Relaxed structures from a DFT study of SiH3N(CH3)2 adsorbed on Si-terminated Mo5Si3(110)

They can include metastable forms and reference structures, such as a clean host or a free molecule. Learned potentials proposed many of the starting structures, and made any amorphous part.

A slab (C2H9Mo30NSi25), relaxed in rev-vdW-DF2 with the first 21 atoms held:
67
Lattice="10.0396 0 0 -0.743 10.012 0 0 0 25" pbc="T T F"
Si 9.141 0.834 6
Si 7.344 2.503 6
Si 5.547 4.172 6
Si 3.75 5.84 6
Si 1.953 7.509 6
Si 0.156 9.178 6
Mo 6.842 0.161 7.01
Mo 1.4 1.508 7.01
Mo 3.248 3.498 7.01
Mo 7.846 4.845 7.01
Mo -0.346 6.835 7.01
Mo 4.251 8.183 7.01
Si 4.121 0.834 7.129
Si 0.527 4.172 7.129
Si 6.973 7.509 7.129
Mo 8.93 2.409 8.058
Mo 5.758 2.597 8.058
Mo 5.335 5.746 8.058
Mo 2.164 5.935 8.058
Mo 1.741 9.083 8.058
Mo 8.61 9.272 8.058
Mo 5.001 0.012 9.425
Si 0.78 0.83 9.373
Si 7.462 0.839 9.375
Mo 3.241 1.659 9.426
Mo 1.412 3.354 9.414
Si 3.873 4.179 9.377
Si 7.231 4.187 9.401
Si 0.274 7.491 9.401
Si 3.626 7.503 9.379
Mo 6.086 8.33 9.412
Mo -0.365 4.992 9.456
Mo 7.863 6.693 9.459
Mo 8.928 2.425 10.733
Mo 5.758 2.597 10.717
Mo 5.376 5.732 10.742
Mo 1.746 9.086 10.714
Mo 8.607 9.252 10.73
Mo 2.125 5.951 10.751
Mo 6.83 0.124 11.716
Mo 1.412 1.551 11.711
Mo 3.215 3.493 11.716
Mo 4.272 8.187 11.722
Si 4.122 0.834 11.828
Si 0.542 4.167 11.79
Si 6.935 7.525 11.796
Mo -0.343 6.904 11.934
Mo 7.837 4.79 11.959
Si 9.14 0.834 12.732
Si 3.755 5.843 12.733
Si 7.29 2.413 12.777
Si 5.474 4.133 12.795
Si 2.01 7.546 12.812
Si 0.22 9.274 12.764
H 9.362 7.363 13.625
H 8.089 4.351 13.665
Si 8.548 5.952 14.103
H 0.039 3.501 14.541
H 7.476 6.73 14.798
H 1.41 4.548 15.008
C 0.387 4.224 15.293
N 9.501 5.337 15.41
H 0.458 3.693 16.259
H 0.794 6.729 16.328
C -0.195 6.254 16.489
H 9.09 7.05 16.571
H -0.159 5.716 17.451

A slab (C2H9Mo30NSi25), relaxed in rev-vdW-DF2 with the first 21 atoms held:
67
Lattice="10.0396 0 0 -0.743 10.012 0 0 0 25" pbc="T T F"
Si 9.141 0.834 6
Si 7.344 2.503 6
Si 5.547 4.172 6
Si 3.75 5.84 6
Si 1.953 7.509 6
Si 0.156 9.178 6
Mo 6.842 0.161 7.01
Mo 1.4 1.508 7.01
Mo 3.248 3.498 7.01
Mo 7.846 4.845 7.01
Mo -0.346 6.835 7.01
Mo 4.251 8.183 7.01
Si 4.121 0.834 7.129
Si 0.527 4.172 7.129
Si 6.973 7.509 7.129
Mo 8.93 2.409 8.058
Mo 5.758 2.597 8.058
Mo 5.335 5.746 8.058
Mo 2.164 5.935 8.058
Mo 1.741 9.083 8.058
Mo 8.61 9.272 8.058
Mo 5.002 0.01 9.425
Si 0.78 0.831 9.375
Si 7.462 0.841 9.373
Mo 3.242 1.656 9.425
Mo 1.414 3.351 9.413
Si 3.874 4.177 9.38
Si 7.225 4.189 9.402
Si 0.268 7.494 9.401
Si 3.625 7.501 9.377
Mo 6.088 8.327 9.414
Mo -0.365 4.987 9.456
Mo 7.864 6.687 9.456
Mo 8.932 2.431 10.733
Mo 5.755 2.595 10.716
Mo 5.373 5.731 10.748
Mo 2.122 5.949 10.745
Mo 1.74 9.083 10.718
Mo 8.61 9.258 10.73
Mo 6.83 0.118 11.711
Mo 1.416 1.547 11.717
Mo 3.227 3.493 11.724
Mo 4.284 8.189 11.716
Si 4.122 0.834 11.827
Si 0.561 4.156 11.795
Si 6.958 7.512 11.79
Mo 7.841 4.78 11.939
Mo -0.341 6.891 11.959
Si 9.143 0.832 12.732
Si 3.747 5.839 12.733
Si 7.286 2.409 12.767
Si 5.491 4.137 12.809
Si 2.024 7.545 12.798
Si 0.211 9.268 12.775
H 9.412 7.422 13.625
H 8.152 4.404 13.659
Si 9.037 5.762 14.11
H 7.462 8.19 14.51
H 0.058 4.965 14.802
H 6.138 7.126 15.062
C 7.159 7.488 15.301
N 8.117 6.403 15.428
H 7.105 8.055 16.248
H 6.847 5.034 16.459
H 8.602 4.75 16.646
C 7.833 5.53 16.559
H 7.825 6.111 17.498

A slab (C2H9Mo30NSi25), relaxed in rev-vdW-DF2 with the first 21 atoms held:
67
Lattice="10.0396 0 0 -0.743 10.012 0 0 0 25" pbc="T T F"
Si 9.141 0.834 6
Si 7.344 2.503 6
Si 5.547 4.172 6
Si 3.75 5.84 6
Si 1.953 7.509 6
Si 0.156 9.178 6
Mo 6.842 0.161 7.01
Mo 1.4 1.508 7.01
Mo 3.248 3.498 7.01
Mo 7.846 4.845 7.01
Mo -0.346 6.835 7.01
Mo 4.251 8.183 7.01
Si 4.121 0.834 7.129
Si 0.527 4.172 7.129
Si 6.973 7.509 7.129
Mo 8.93 2.409 8.058
Mo 5.758 2.597 8.058
Mo 5.335 5.746 8.058
Mo 2.164 5.935 8.058
Mo 1.741 9.083 8.058
Mo 8.61 9.272 8.058
Mo 5.003 0.013 9.416
Si 0.788 0.841 9.404
Si 7.479 0.826 9.376
Mo 1.409 3.342 9.448
Si 3.859 4.156 9.404
Si 7.22 4.18 9.379
Mo -0.355 4.996 9.415
Mo 7.856 6.693 9.427
Si 0.282 7.511 9.381
Si 3.618 7.506 9.378
Mo 6.085 8.326 9.425
Mo 3.232 1.66 9.452
Mo 8.96 2.414 10.74
Mo 5.741 2.595 10.715
Mo 5.326 5.74 10.726
Mo 1.727 9.117 10.744
Mo 8.608 9.271 10.72
Mo 2.178 5.895 10.752
Mo 6.802 0.147 11.715
Mo 7.891 4.873 11.724
Mo -0.357 6.809 11.727
Mo 4.255 8.215 11.717
Si 4.12 0.822 11.791
Si 0.517 4.192 11.794
Si 6.966 7.516 11.823
Mo 1.356 1.497 11.949
Mo 3.291 3.515 11.96
Si 7.334 2.5 12.72
Si 1.948 7.514 12.736
Si 9.059 0.785 12.775
Si 5.641 4.242 12.773
Si 3.764 5.92 12.806
Si 0.123 9.123 12.8
H 4.295 3.28 13.438
H 1.177 1.708 13.727
Si 2.254 2.919 14.124
H 4.739 1.454 14.467
H 1.24 3.811 14.778
H 3.842 0.239 15.413
C 4.172 1.298 15.396
N 3.055 2.222 15.493
H 4.867 1.449 16.242
C 2.358 2.118 16.768
H 1.538 2.846 16.82
H 1.934 1.106 16.922
H 3.055 2.32 17.6

A slab (C2H9Mo30NSi25), relaxed in rev-vdW-DF2 with the first 21 atoms held:
67
Lattice="10.0396 0 0 -0.743 10.012 0 0 0 25" pbc="T T F"
Si 9.141 0.834 6
Si 7.344 2.503 6
Si 5.547 4.172 6
Si 3.75 5.84 6
Si 1.953 7.509 6
Si 0.156 9.178 6
Mo 6.842 0.161 7.01
Mo 1.4 1.508 7.01
Mo 3.248 3.498 7.01
Mo 7.846 4.845 7.01
Mo -0.346 6.835 7.01
Mo 4.251 8.183 7.01
Si 4.121 0.834 7.129
Si 0.527 4.172 7.129
Si 6.973 7.509 7.129
Mo 8.93 2.409 8.058
Mo 5.758 2.597 8.058
Mo 5.335 5.746 8.058
Mo 2.164 5.935 8.058
Mo 1.741 9.083 8.058
Mo 8.61 9.272 8.058
Mo 5.001 0.013 9.425
Si 0.779 0.832 9.375
Si 7.463 0.84 9.374
Mo 3.24 1.658 9.426
Mo 1.411 3.353 9.415
Si 3.873 4.179 9.376
Si 7.229 4.187 9.397
Si 0.271 7.492 9.404
Si 3.625 7.503 9.378
Mo 6.086 8.331 9.413
Mo -0.366 4.991 9.456
Mo 7.863 6.692 9.46
Mo 8.927 2.43 10.735
Mo 5.757 2.594 10.714
Mo 5.376 5.734 10.741
Mo 2.125 5.951 10.748
Mo 1.743 9.085 10.716
Mo 8.608 9.254 10.728
Mo 6.833 0.128 11.715
Mo 1.412 1.552 11.716
Mo 3.218 3.493 11.715
Mo 4.279 8.19 11.719
Si 4.123 0.833 11.828
Si 0.544 4.165 11.796
Si 6.941 7.528 11.797
Mo 7.829 4.789 11.938
Mo -0.342 6.894 11.958
Si 9.142 0.833 12.731
Si 3.758 5.843 12.729
Si 7.292 2.42 12.782
Si 5.476 4.125 12.793
Si 2.019 7.546 12.803
Si 0.218 9.273 12.764
H 9.399 7.438 13.631
H 8.013 4.473 13.671
Si 8.623 5.993 14.121
H 1.31 5.057 14.406
H 7.476 6.671 14.801
H 0.705 3.649 15.322
C 0.803 4.754 15.332
N 9.558 5.421 15.457
H 1.456 5.028 16.18
C 8.91 5.158 16.737
H 7.958 5.701 16.806
H 8.706 4.079 16.88
H 9.56 5.49 17.566
